Relaxed point defects in La4ZnSb2 (I-42d)

Each is one defect in a periodic cell, named by the atoms that it adds and removes. Nearby atoms may have rearranged, and its site needn't be the most stable one. Unless it was free, the lattice is the bulk crystal's, which may come from another functional.

One La vacancy (La31Sb16Zn8), relaxed in r2SCAN+rVV10:
55
Lattice="-9.4589 9.4589 0 9.4589 9.4589 0 0 -9.4589 -9.838" pbc="T T T"
La 3.027 -0.683 -9.365
La -6.549 -0.68 -9.326
La -3.052 0.684 -9.349
La 6.531 0.729 -9.307
Sb -3.605 -2.349 -8.599
Sb 5.899 -2.343 -8.633
Sb -5.886 2.4 -8.601
Sb 3.691 2.366 -8.498
La 2.93 -3.977 -7.897
La 6.524 4.071 -7.855
La 2.936 5.453 -7.904
La -2.989 4.083 -7.809
Zn 0.011 -4.683 -7.39
La 0.688 1.876 -7.064
Zn -0.038 4.875 -7.145
La -0.674 -1.729 -6.862
La -0.66 7.77 -6.9
La 0.719 11.301 -6.87
Sb 2.391 -1.055 -6.186
Sb -2.331 1.161 -6.176
Sb 2.415 8.365 -6.162
Sb -2.322 10.624 -6.109
La -5.397 1.823 -5.391
La 4.08 1.81 -5.355
La -3.986 7.728 -5.437
La 5.474 7.692 -5.406
Zn -4.716 4.802 -4.97
Zn 4.781 4.763 -4.872
La 7.707 4.038 -4.352
La -1.769 4.076 -4.434
La 1.828 5.449 -4.436
La -7.651 5.461 -4.443
Sb 1.124 2.381 -3.76
Sb -1.069 7.136 -3.708
Sb 1.17 11.857 -3.696
Sb -1.068 -2.355 -3.643
La 1.851 -0.669 -3.002
La -1.756 0.703 -2.953
La 1.847 8.774 -3.01
La -1.622 10.22 -2.895
Zn -4.647 9.498 -2.513
Zn 4.75 9.519 -2.451
La -3.962 6.546 -1.985
La 5.474 6.524 -1.957
La 4.047 2.959 -1.947
La 3.802 12.417 -1.771
Sb -6.98 5.976 -1.257
Sb -2.44 3.615 -1.249
Sb 2.387 5.865 -1.246
Sb -2.316 13.018 -1.139
La 0.649 2.958 -0.53
La -0.679 6.56 -0.512
La -0.552 15.711 -0.481
Zn -0.007 -0.039 -0.057
Zn -0.008 9.405 -0.069

One Zn vacancy (La32Sb16Zn7), relaxed in r2SCAN+rVV10:
55
Lattice="-9.4589 9.4589 0 9.4589 9.4589 0 0 -9.4589 -9.838" pbc="T T T"
La -6.539 -0.702 -9.377
La 2.939 -0.699 -9.36
La -2.939 0.699 -9.36
La 6.539 0.702 -9.377
Sb -3.645 -2.356 -8.609
Sb 5.867 -2.342 -8.607
Sb -5.867 2.342 -8.607
Sb 3.645 2.356 -8.609
La 2.965 -4.033 -7.886
La -2.965 4.033 -7.886
La 6.52 4.029 -7.879
La 2.939 5.43 -7.879
Zn 0.016 -4.735 -7.422
Zn -0.016 4.735 -7.422
La -0.71 -1.789 -6.885
La 0.71 1.789 -6.885
La -0.726 7.632 -6.804
La 0.726 11.286 -6.804
Sb 2.365 -1.123 -6.177
Sb -2.365 1.123 -6.177
Sb 2.338 8.349 -6.168
Sb -2.338 10.569 -6.168
La -5.427 1.775 -5.409
La 4.053 1.776 -5.423
La -4.032 7.684 -5.409
La 5.406 7.683 -5.423
Zn -4.729 4.729 -4.919
Zn 4.729 4.729 -4.919
La -1.775 4.032 -4.429
La 7.683 4.053 -4.415
La -7.684 5.427 -4.429
La 1.776 5.406 -4.415
Sb -1.11 -2.338 -3.67
Sb 1.11 2.338 -3.67
Sb -1.123 7.094 -3.661
Sb 1.123 11.824 -3.661
La 1.827 -0.726 -3.034
La -1.827 0.726 -3.034
La 1.789 8.749 -2.953
La -1.789 10.169 -2.953
Zn -4.735 9.442 -2.416
Zn 4.735 9.475 -2.416
La 4.029 2.939 -1.959
La -4.033 6.494 -1.952
La 5.43 6.52 -1.959
La 4.033 12.424 -1.952
Sb -2.342 3.592 -1.231
Sb 2.356 5.814 -1.229
Sb -2.356 13.104 -1.229
Sb 2.342 15.326 -1.231
La 0.702 2.92 -0.461
La -0.699 6.52 -0.478
La 0.699 12.398 -0.478
La -0.702 15.998 -0.461
Zn 0 9.459 0

One Sb vacancy (La32Sb15Zn8), relaxed in r2SCAN+rVV10:
55
Lattice="-9.4589 9.4589 0 9.4589 9.4589 0 0 -9.4589 -9.838" pbc="T T T"
Zn -9.425 0.033 -9.821
La -6.458 -0.604 -9.366
La -2.907 0.675 -9.395
La 2.928 -0.716 -9.321
La 6.512 0.701 -9.35
Sb -3.605 -2.375 -8.618
Sb 5.854 -2.355 -8.599
Sb 3.606 2.365 -8.608
La 3 -4.126 -7.851
La 6.512 4.029 -7.867
La 2.928 5.445 -7.895
La -2.907 4.054 -7.821
Zn 0.034 -4.763 -7.396
Zn -0.001 4.722 -7.375
La -0.688 -1.816 -6.887
La 0.674 1.758 -6.895
La -0.693 7.678 -6.878
La 0.664 11.204 -6.867
Sb -2.414 1.11 -6.183
Sb 2.38 8.361 -6.175
Sb 2.369 -1.152 -6.143
Sb -2.378 10.58 -6.138
La -5.479 1.816 -5.474
La 4.021 1.792 -5.399
La -4.031 7.673 -5.409
La 5.431 7.677 -5.424
Zn -4.738 4.718 -4.97
Zn 4.734 4.721 -4.884
La -1.793 4.035 -4.448
La 7.681 4.023 -4.397
La -7.677 5.398 -4.443
La 1.803 5.448 -4.411
Sb -1.119 -2.365 -3.689
Sb 1.107 2.387 -3.704
Sb -1.111 7.094 -3.689
Sb 1.107 11.801 -3.675
La -1.778 0.707 -2.981
La 1.803 8.741 -2.967
La 1.782 -0.668 -2.935
La -1.793 10.153 -2.931
Zn 4.734 9.467 -2.495
Zn -4.738 9.47 -2.408
La -4.031 6.515 -1.97
La 5.431 6.512 -1.954
La 4.021 12.396 -1.979
La 3.98 2.913 -1.904
Sb -2.378 3.608 -1.241
Sb 2.38 5.828 -1.204
Sb -2.414 13.079 -1.196
Sb 2.369 15.341 -1.236
La 0.664 2.984 -0.512
La -0.693 6.511 -0.501
La 0.674 12.43 -0.484
La -0.688 16.004 -0.491
Zn -0.001 9.467 -0.003
